Relaxed crystal structures

MgV4O10 (P-1), relaxed in r2SCAN+U:
{"group": "P-1", "cell": {"a": 6.154, "b": 7.256, "c": 8.601, "alpha": 89.68, "beta": 92.99, "gamma": 72.93}, "sites": [["Mg", "2i", 0.2851, 0.1749, -0.0141], ["V", "2i", 0.1386, 0.9669, 0.6713], ["V", "2i", 0.1532, 0.4597, 0.6727], ["V", "2i", 0.4324, 0.384, 0.3247], ["V", "2i", 0.4526, 0.8912, 0.3353], ["O", "2i", 0.1336, 0.42, 0.8578], ["O", "2i", 0.1386, 0.9976, 0.8599], ["O", "2i", 0.1434, 0.9598, 0.3896], ["O", "2i", 0.1642, 0.4607, 0.4021], ["O", "2i", 0.224, 0.1871, 0.6258], ["O", "2i", 0.2173, 0.7025, 0.6598], ["O", "2i", 0.3791, 0.3528, 0.1423], ["O", "2i", 0.4266, 0.9395, 0.1416], ["O", "2i", 0.4824, 0.8702, 0.6005], ["O", "2i", 0.4892, 0.3855, 0.6478]]}

BaV4O10 (P-1), relaxed in r2SCAN+U:
{"group": "P-1", "cell": {"a": 6.178, "b": 7.394, "c": 9.26, "alpha": 89.73, "beta": 87.46, "gamma": 72.83}, "sites": [["Ba", "2i", 0.1821, 0.2091, 0.0213], ["V", "2i", 0.1192, 0.9656, 0.654], ["V", "2i", 0.1328, 0.4693, 0.6524], ["V", "2i", 0.4616, 0.3815, 0.348], ["V", "2i", 0.4756, 0.8857, 0.3445], ["O", "2i", 0.0775, 0.4879, 0.8289], ["O", "2i", 0.0883, 0.9659, 0.8319], ["O", "2i", 0.1558, 0.9653, 0.4002], ["O", "2i", 0.175, 0.4533, 0.4115], ["O", "2i", 0.1986, 0.1926, 0.6366], ["O", "2i", 0.202, 0.7052, 0.6247], ["O", "2i", 0.4454, 0.3702, 0.1759], ["O", "2i", 0.452, 0.9106, 0.1687], ["O", "2i", 0.4688, 0.8777, 0.5991], ["O", "2i", 0.4682, 0.3877, 0.6222]]}

RaV4O10 (P-1), relaxed in r2SCAN+U:
{"group": "P-1", "cell": {"a": 6.185, "b": 7.414, "c": 9.439, "alpha": 89.7, "beta": 87.45, "gamma": 72.95}, "sites": [["Ra", "2i", 0.1839, 0.2102, 0.024], ["V", "2i", 0.1197, 0.9657, 0.6506], ["V", "2i", 0.1328, 0.4685, 0.6485], ["V", "2i", 0.4627, 0.3818, 0.3519], ["V", "2i", 0.4761, 0.8849, 0.3485], ["O", "2i", 0.08, 0.4845, 0.8219], ["O", "2i", 0.0916, 0.9668, 0.8253], ["O", "2i", 0.1553, 0.9652, 0.4018], ["O", "2i", 0.1751, 0.4534, 0.4125], ["O", "2i", 0.1993, 0.1921, 0.6319], ["O", "2i", 0.2012, 0.7051, 0.6225], ["O", "2i", 0.449, 0.3736, 0.1826], ["O", "2i", 0.4523, 0.9062, 0.1759], ["O", "2i", 0.4688, 0.8777, 0.5979], ["O", "2i", 0.4678, 0.3878, 0.6173]]}

CaV4O10 (P-1), relaxed in r2SCAN+U:
{"group": "P-1", "cell": {"a": 6.126, "b": 7.284, "c": 8.754, "alpha": 90.21, "beta": 88.36, "gamma": 72.43}, "sites": [["Ca", "2i", 0.1843, 0.2033, 0.0122], ["V", "2i", 0.12, 0.9663, 0.6664], ["V", "2i", 0.1353, 0.4722, 0.6674], ["V", "2i", 0.4528, 0.3799, 0.3315], ["V", "2i", 0.4704, 0.8881, 0.3289], ["O", "2i", 0.0772, 0.4956, 0.853], ["O", "2i", 0.0833, 0.9668, 0.8542], ["O", "2i", 0.1562, 0.9649, 0.3946], ["O", "2i", 0.173, 0.4533, 0.4074], ["O", "2i", 0.1994, 0.1944, 0.6508], ["O", "2i", 0.2071, 0.7054, 0.6339], ["O", "2i", 0.4209, 0.3557, 0.1516], ["O", "2i", 0.4482, 0.924, 0.1435], ["O", "2i", 0.4716, 0.8775, 0.6044], ["O", "2i", 0.4737, 0.3876, 0.6425]]}

CdV4O10 (P-1), relaxed in r2SCAN+U:
{"group": "P-1", "cell": {"a": 6.074, "b": 7.272, "c": 8.727, "alpha": 87.19, "beta": 88.89, "gamma": 74.53}, "sites": [["Cd", "2i", 0.2058, 0.1698, 0.0105], ["V", "2i", 0.1226, 0.9527, 0.6686], ["V", "2i", 0.139, 0.4523, 0.6699], ["V", "2i", 0.4446, 0.3863, 0.327], ["V", "2i", 0.4675, 0.8927, 0.3372], ["O", "2i", 0.0953, 0.4238, 0.8552], ["O", "2i", 0.0886, 0.9531, 0.8585], ["O", "2i", 0.1524, 0.9694, 0.3939], ["O", "2i", 0.1708, 0.4578, 0.4069], ["O", "2i", 0.2078, 0.178, 0.6378], ["O", "2i", 0.2057, 0.6936, 0.6494], ["O", "2i", 0.3987, 0.3642, 0.1489], ["O", "2i", 0.4443, 0.9355, 0.1482], ["O", "2i", 0.4753, 0.8694, 0.6011], ["O", "2i", 0.4762, 0.3827, 0.6449]]}

SrV4O10 (P-1), relaxed in r2SCAN:
{"group": "P-1", "cell": {"a": 6.11, "b": 7.329, "c": 8.972, "alpha": 89.89, "beta": 87.75, "gamma": 72.6}, "sites": [["Sr", "2i", 0.1812, 0.2066, 0.0189], ["V", "2i", 0.121, 0.966, 0.6613], ["V", "2i", 0.1289, 0.4708, 0.6608], ["V", "2i", 0.461, 0.3814, 0.3375], ["V", "2i", 0.4715, 0.8863, 0.3362], ["O", "2i", 0.0777, 0.4903, 0.8428], ["O", "2i", 0.0844, 0.9671, 0.8445], ["O", "2i", 0.1604, 0.9631, 0.3968], ["O", "2i", 0.1696, 0.4552, 0.4054], ["O", "2i", 0.1975, 0.1966, 0.6424], ["O", "2i", 0.2016, 0.7028, 0.6304], ["O", "2i", 0.4369, 0.3662, 0.1607], ["O", "2i", 0.4523, 0.9142, 0.1548], ["O", "2i", 0.4686, 0.8801, 0.6056], ["O", "2i", 0.4698, 0.3848, 0.6291]]}
